Relaxed surfaces of ZrCuGe (Pnma)

Miller indices refer to the conventional cell with roughly a = 6.6 Å, b = 4.0 Å, c = 7.4 Å. A slab's termination, or an adsorbate's site, needn't be the most stable one. Unless it was free, the lattice is the bulk crystal's, which may come from another functional.

A (210) slab with Ge8 beyond the crystal's formula (Cu16Ge24Zr16), relaxed in r2SCAN:
56
Lattice="7.3667 0 0 0 10.3455 0 0 0 26.5003" pbc="T T F"
Ge 4.509 3.089 7.632
Ge 6.541 8.262 7.632
Ge 6.867 3.513 7.741
Ge 4.183 8.686 7.741
Ge 0.688 0.268 8.729
Ge 2.996 5.441 8.729
Zr 2.053 2.887 8.821
Zr 1.631 8.06 8.821
Cu 3.097 0.071 9.018
Cu 0.586 5.243 9.018
Cu 6.755 1.978 9.715
Cu 4.295 7.15 9.715
Zr 5.269 4.454 10.061
Zr 5.781 9.627 10.061
Ge 4.351 1.717 10.151
Ge 6.699 6.89 10.151
Ge 0.681 3.418 11.237
Ge 3.003 8.591 11.237
Zr 1.509 0.711 11.368
Zr 2.175 5.883 11.368
Cu 3.095 3.047 11.71
Cu 0.588 8.22 11.71
Cu 4.246 0.005 12.28
Cu 6.804 5.178 12.28
Zr 5.857 2.319 12.538
Zr 5.193 7.491 12.538
Ge 4.396 4.781 12.756
Ge 6.654 9.954 12.756
Ge 2.971 1.404 13.744
Ge 0.713 6.577 13.744
Zr 1.509 3.867 13.963
Zr 2.174 9.039 13.963
Cu 0.562 1.007 14.221
Cu 3.121 6.18 14.221
Cu 4.272 3.138 14.79
Cu 6.778 8.311 14.79
Zr 5.192 0.302 15.133
Zr 5.858 5.475 15.133
Ge 6.686 2.767 15.263
Ge 4.364 7.94 15.263
Ge 3.016 4.468 16.35
Ge 0.668 9.641 16.35
Zr 2.098 1.731 16.44
Zr 1.586 6.904 16.44
Cu 0.611 4.208 16.785
Cu 3.072 9.38 16.785
Cu 6.781 0.942 17.482
Cu 4.269 6.115 17.482
Zr 5.314 3.298 17.679
Zr 5.736 8.471 17.679
Ge 4.371 0.744 17.772
Ge 6.679 5.917 17.772
Ge 0.5 2.672 18.759
Ge 3.184 7.845 18.759
Ge 2.858 3.096 18.869
Ge 0.826 8.269 18.869

A (210) slab with Cu4Ge8 beyond the crystal's formula (Cu20Ge24Zr16), relaxed in r2SCAN:
60
Lattice="7.3667 0 0 0 10.3455 0 0 0 27.1904" pbc="T T F"
Ge 7.009 3.501 7.881
Ge 4.041 8.673 7.881
Cu 5.53 0.317 8.036
Cu 5.52 5.49 8.036
Ge 4.721 2.613 8.074
Ge 6.329 7.786 8.074
Ge 0.723 0.322 9.005
Ge 2.961 5.495 9.005
Zr 2.14 2.903 9.192
Zr 1.544 8.076 9.192
Cu 3.159 0.041 9.397
Cu 0.525 5.214 9.397
Cu 6.697 2.003 9.946
Cu 4.353 7.175 9.946
Zr 5.179 4.398 10.421
Zr 5.871 9.571 10.421
Ge 4.336 1.67 10.657
Ge 6.714 6.843 10.657
Ge 0.672 3.434 11.525
Ge 3.012 8.606 11.525
Zr 1.477 0.74 11.683
Zr 2.207 5.913 11.683
Cu 3.065 3.08 12.096
Cu 0.618 8.252 12.096
Cu 6.795 5.164 12.617
Cu 4.255 10.337 12.617
Zr 5.9 2.321 12.897
Zr 5.15 7.494 12.897
Ge 4.401 4.784 13.126
Ge 6.649 9.957 13.126
Ge 2.966 1.401 14.064
Ge 0.717 6.574 14.064
Zr 1.467 3.864 14.294
Zr 2.216 9.037 14.294
Cu 0.572 1.021 14.573
Cu 3.111 6.194 14.573
Cu 4.302 3.106 15.094
Cu 6.748 8.278 15.094
Zr 5.16 0.272 15.507
Zr 5.89 5.445 15.507
Ge 6.695 2.752 15.665
Ge 4.355 7.924 15.665
Ge 3.03 4.515 16.534
Ge 0.653 9.688 16.534
Zr 2.188 1.787 16.77
Zr 1.496 6.96 16.77
Cu 0.67 4.183 17.245
Cu 3.013 9.355 17.245
Cu 6.842 0.971 17.793
Cu 4.208 6.144 17.793
Zr 5.227 3.282 17.999
Zr 5.823 8.455 17.999
Ge 4.406 0.69 18.186
Ge 6.644 5.863 18.186
Ge 2.645 3.572 19.116
Ge 1.038 8.745 19.116
Cu 1.846 0.695 19.154
Cu 1.837 5.868 19.154
Ge 0.357 2.685 19.309
Ge 3.326 7.857 19.309

A (210) slab with Ge12Zr4 beyond the crystal's formula (Cu12Ge24Zr16), relaxed in r2SCAN:
52
Lattice="7.3667 0 0 0 10.3455 0 0 0 25.6366" pbc="T T F"
Ge 0.576 5.018 7.391
Ge 3.107 10.191 7.391
Ge 6.745 1.905 7.888
Ge 4.305 7.078 7.888
Zr 5.313 4.425 8.42
Zr 5.737 9.598 8.42
Ge 4.318 1.662 8.617
Ge 6.732 6.834 8.617
Ge 0.689 3.456 9.483
Ge 2.994 8.629 9.483
Zr 1.437 0.77 9.612
Zr 2.247 5.943 9.612
Cu 3.08 3.098 9.994
Cu 0.604 8.271 9.994
Cu 6.774 5.157 10.616
Cu 4.276 10.329 10.616
Zr 5.901 2.318 10.892
Zr 5.149 7.491 10.892
Ge 4.37 4.766 11.095
Ge 6.68 9.939 11.095
Ge 2.956 1.387 12.019
Ge 0.728 6.559 12.019
Zr 1.464 3.826 12.188
Zr 2.22 8.999 12.188
Cu 0.591 0.985 12.569
Cu 3.093 6.158 12.569
Cu 4.274 3.12 13.067
Cu 6.776 8.293 13.067
Zr 5.147 0.279 13.449
Zr 5.903 5.451 13.449
Ge 6.639 2.719 13.618
Ge 4.411 7.891 13.618
Ge 2.997 4.512 14.542
Ge 0.687 9.685 14.542
Zr 2.217 1.787 14.744
Zr 1.466 6.959 14.744
Cu 0.592 4.121 15.021
Cu 3.091 9.294 15.021
Cu 6.763 1.007 15.642
Cu 4.287 6.18 15.642
Zr 5.12 3.335 16.024
Zr 5.93 8.508 16.024
Ge 4.373 0.649 16.154
Ge 6.677 5.822 16.154
Ge 0.635 2.444 17.02
Ge 3.048 7.616 17.02
Zr 2.054 4.853 17.216
Zr 1.629 10.025 17.216
Ge 3.062 2.2 17.748
Ge 0.622 7.373 17.748
Ge 6.791 4.26 18.246
Ge 4.259 9.432 18.246

A (210) slab with Ge8Zr4 beyond the crystal's formula (Cu16Ge24Zr20), relaxed in r2SCAN:
60
Lattice="7.3667 0 0 0 10.3455 0 0 0 27.1904" pbc="T T F"
Ge 4.335 4.103 7.393
Ge 6.715 9.276 7.393
Zr 5.286 1.392 7.983
Ge 6.77 3.657 8.04
Zr 5.764 6.564 7.983
Ge 4.28 8.83 8.04
Ge 0.691 0.389 9.023
Ge 2.992 5.561 9.023
Zr 2.241 2.893 9.177
Zr 1.442 8.066 9.177
Cu 3.078 0.052 9.351
Cu 0.605 5.225 9.351
Cu 6.79 2.092 10.092
Cu 4.26 7.265 10.092
Zr 5.161 4.404 10.379
Zr 5.889 9.577 10.379
Ge 4.361 1.671 10.593
Ge 6.689 6.843 10.593
Ge 0.723 3.487 11.529
Ge 2.96 8.66 11.529
Zr 1.467 0.743 11.731
Zr 2.217 5.916 11.731
Cu 3.096 3.044 12.074
Cu 0.587 8.217 12.074
Cu 4.261 0.061 12.57
Cu 6.789 5.234 12.57
Zr 5.925 2.359 12.937
Zr 5.125 7.532 12.937
Ge 4.411 4.784 13.099
Ge 6.639 9.957 13.099
Ge 2.956 1.401 14.092
Ge 0.728 6.574 14.092
Zr 1.442 3.826 14.253
Zr 2.242 8.999 14.253
Cu 0.578 0.951 14.62
Cu 3.106 6.124 14.62
Cu 4.271 3.141 15.116
Cu 6.779 8.314 15.116
Zr 5.15 0.269 15.459
Zr 5.9 5.442 15.459
Ge 6.643 2.698 15.661
Ge 4.407 7.871 15.661
Ge 3.005 4.515 16.598
Ge 0.678 9.687 16.598
Zr 2.206 1.781 16.811
Zr 1.478 6.954 16.811
Cu 0.576 4.093 17.099
Cu 3.107 9.266 17.099
Cu 6.762 0.961 17.839
Cu 4.289 6.133 17.839
Zr 5.126 3.292 18.014
Zr 5.924 8.465 18.014
Ge 4.374 0.624 18.167
Ge 6.676 5.797 18.167
Ge 0.596 2.528 19.15
Zr 2.081 4.794 19.208
Ge 3.087 7.701 19.15
Zr 1.602 9.966 19.208
Ge 3.032 2.082 19.798
Ge 0.651 7.255 19.798

A (210) slab with Cu8Ge4 beyond the crystal's formula (Cu24Ge20Zr16), relaxed in r2SCAN:
60
Lattice="7.3667 0 0 0 10.3455 0 0 0 26.702" pbc="T T F"
Ge 0.781 0.19 7.637
Ge 2.902 5.363 7.637
Cu 0.591 5.038 8.195
Cu 3.093 10.211 8.195
Cu 2.427 3.099 8.348
Cu 1.256 8.272 8.348
Cu 6.868 2.041 8.549
Cu 4.182 7.214 8.549
Ge 4.457 1.731 8.843
Ge 6.593 6.903 8.843
Zr 5.121 4.516 8.876
Zr 5.929 9.689 8.876
Ge 0.699 3.457 10.072
Ge 2.984 8.63 10.072
Zr 1.458 0.786 10.277
Zr 2.225 5.959 10.277
Cu 3.192 2.958 10.673
Cu 0.491 8.131 10.673
Cu 4.222 0.119 10.998
Cu 6.828 5.292 10.998
Zr 5.907 2.353 11.375
Zr 5.143 7.526 11.375
Ge 4.44 4.801 11.581
Ge 6.61 9.974 11.581
Ge 2.951 1.379 12.624
Ge 0.733 6.551 12.624
Zr 1.454 3.82 12.752
Zr 2.229 8.992 12.752
Cu 0.562 0.935 13.117
Cu 3.121 6.108 13.117
Cu 4.246 3.17 13.585
Cu 6.804 8.343 13.585
Zr 5.138 0.285 13.95
Zr 5.912 5.458 13.95
Ge 6.634 2.726 14.078
Ge 4.416 7.899 14.078
Ge 2.927 4.477 15.121
Ge 0.757 9.649 15.121
Zr 2.224 1.752 15.327
Zr 1.46 6.925 15.327
Cu 0.539 3.986 15.704
Cu 3.144 9.159 15.704
Cu 6.876 1.147 16.029
Cu 4.175 6.32 16.029
Zr 5.142 3.319 16.425
Zr 5.908 8.492 16.425
Ge 4.383 0.648 16.63
Ge 6.667 5.821 16.63
Zr 2.246 4.762 17.826
Zr 1.438 9.935 17.826
Ge 0.774 2.374 17.859
Ge 2.91 7.547 17.859
Cu 3.184 2.064 18.153
Cu 0.499 7.237 18.153
Cu 6.111 1.006 18.354
Cu 4.94 6.179 18.354
Cu 6.776 4.24 18.507
Cu 4.274 9.412 18.507
Ge 4.465 3.915 19.065
Ge 6.585 9.088 19.065

A (210) slab with Cu4Ge2 beyond the crystal's formula (Cu22Ge20Zr18), relaxed in r2SCAN:
60
Lattice="7.3667 0 0 0 10.3455 0 0 0 26.702" pbc="T T F"
Ge 0.795 0.359 7.496
Ge 2.9 5.298 7.603
Zr 2.152 2.743 7.779
Cu 0.478 4.873 8.134
Cu 3.102 10.257 8.22
Cu 6.85 2.231 8.438
Cu 1.193 8.484 8.379
Cu 4.199 7.19 8.529
Ge 6.643 6.909 8.84
Ge 4.49 1.745 8.875
Zr 5.145 4.523 8.87
Zr 5.992 9.716 8.886
Ge 2.99 8.628 10.037
Ge 0.741 3.427 10.119
Zr 2.177 5.95 10.205
Zr 1.425 0.766 10.317
Cu 3.163 2.987 10.56
Cu 0.488 8.136 10.693
Cu 4.217 0.109 10.996
Cu 6.819 5.276 11.004
Zr 5.898 2.362 11.394
Zr 5.136 7.526 11.374
Ge 4.41 4.794 11.561
Ge 6.592 9.978 11.599
Ge 2.955 1.398 12.604
Ge 0.733 6.549 12.607
Zr 1.468 3.832 12.788
Zr 2.242 8.992 12.753
Cu 0.565 0.936 13.137
Cu 3.116 6.116 13.096
Cu 4.251 3.162 13.606
Cu 6.802 8.342 13.565
Zr 5.125 0.285 13.949
Zr 5.899 5.446 13.914
Ge 6.634 2.729 14.095
Ge 4.411 7.88 14.098
Ge 2.957 4.484 15.141
Ge 0.775 9.645 15.103
Zr 2.231 1.752 15.328
Zr 1.468 6.916 15.308
Cu 0.548 4.002 15.698
Cu 3.149 9.169 15.706
Cu 6.878 1.142 16.009
Cu 4.204 6.291 16.142
Zr 5.942 8.512 16.385
Zr 5.19 3.328 16.497
Ge 6.626 5.851 16.583
Ge 4.377 0.65 16.665
Zr 2.222 4.755 17.832
Ge 2.877 7.533 17.827
Zr 1.375 9.907 17.816
Ge 0.723 2.369 17.861
Cu 3.168 2.087 18.173
Cu 6.174 0.794 18.323
Cu 0.517 7.047 18.264
Cu 4.264 9.366 18.482
Cu 6.889 4.405 18.568
Zr 5.215 6.535 18.923
Ge 4.466 3.98 19.099
Ge 6.572 8.919 19.206
